Relaxed structures from a DFT study of Al(N(CH3)2)(CH3) adsorbed on Al-terminated γ-TiAl(110)

They can include metastable forms and reference structures, such as a clean host or a free molecule. Learned potentials proposed many of the starting structures, and made any amorphous part.

A slab (Al49C3H9NTi36), relaxed in rev-vdW-DF2 with the first 48 atoms held:
98
Lattice="12.1905 0 0 -4.0635 11.2331 0 0 0 25" pbc="T T F"
Al 0 1.404 6
Al 4.064 1.404 6
Al 8.127 1.404 6
Al 0 4.212 6
Al 4.064 4.212 6
Al 8.127 4.212 6
Al 0 7.021 6
Al 4.064 7.021 6
Al 8.127 7.021 6
Al 0 9.829 6
Al 4.064 9.829 6
Al 8.127 9.829 6
Ti 2.032 0 7.404
Ti 6.095 0 7.404
Ti 10.159 0 7.404
Ti 2.032 2.808 7.404
Ti 6.095 2.808 7.404
Ti 10.159 2.808 7.404
Ti -2.032 5.617 7.404
Ti 2.032 5.617 7.404
Ti 6.095 5.617 7.404
Ti -2.032 8.425 7.404
Ti 2.032 8.425 7.404
Ti 6.095 8.425 7.404
Al 0 1.404 8.808
Al 4.064 1.404 8.808
Al 8.127 1.404 8.808
Al 0 4.212 8.808
Al 4.064 4.212 8.808
Al 8.127 4.212 8.808
Al 0 7.021 8.808
Al 4.064 7.021 8.808
Al 8.127 7.021 8.808
Al 0 9.829 8.808
Al 4.064 9.829 8.808
Al 8.127 9.829 8.808
Ti 2.032 0 10.212
Ti 6.095 0 10.212
Ti 10.159 0 10.212
Ti 2.032 2.808 10.212
Ti 6.095 2.808 10.212
Ti 10.159 2.808 10.212
Ti -2.032 5.617 10.212
Ti 2.032 5.617 10.212
Ti 6.095 5.617 10.212
Ti -2.032 8.425 10.212
Ti 2.032 8.425 10.212
Ti 6.095 8.425 10.212
Al 0.004 1.403 11.622
Al 4.065 1.403 11.63
Al 8.131 1.414 11.634
Al 0.007 4.226 11.631
Al 4.061 4.21 11.647
Al 0.001 7.024 11.635
Al 4.063 7.026 11.627
Al 8.124 7.007 11.638
Al -0.002 9.832 11.634
Al 4.069 9.839 11.635
Al 8.126 9.818 11.628
Al 8.116 4.204 11.654
Ti 10.187 0.003 13.037
Ti 2.01 2.818 13.029
Ti 10.217 2.818 13.045
Ti -2.037 8.417 13.042
Ti 6.102 8.413 13.04
Ti 2.027 8.452 13.036
Ti -2.062 11.224 13.035
Ti 6.113 0.015 13.05
Ti 6.053 2.801 13.092
Ti -2.024 5.607 13.068
Ti 2.048 5.632 13.054
Ti 6.068 5.601 13.064
Al 3.994 1.37 14.321
Al 8.197 1.405 14.328
Al 4.044 7.062 14.332
Al 0.013 1.404 14.365
Al 0.034 4.227 14.379
Al 8.157 4.19 14.38
Al 0.01 7.033 14.362
Al 8.127 7.006 14.367
Al -0.017 9.836 14.355
Al 4.083 9.846 14.358
Al 8.127 9.815 14.36
Al 3.949 4.257 14.551
Al 5.967 2.793 15.798
N 4.511 4.017 16.448
H 5.815 5.693 16.54
H 3.107 2.46 16.823
C 5.035 5.207 17.146
H 7.592 1.349 17.274
C 3.504 3.365 17.309
H 4.231 5.946 17.328
C 6.741 2.024 17.457
H 2.652 4.045 17.494
H 5.978 1.441 18.001
H 7.095 2.818 18.136
H 5.467 4.926 18.123
H 3.942 3.08 18.281
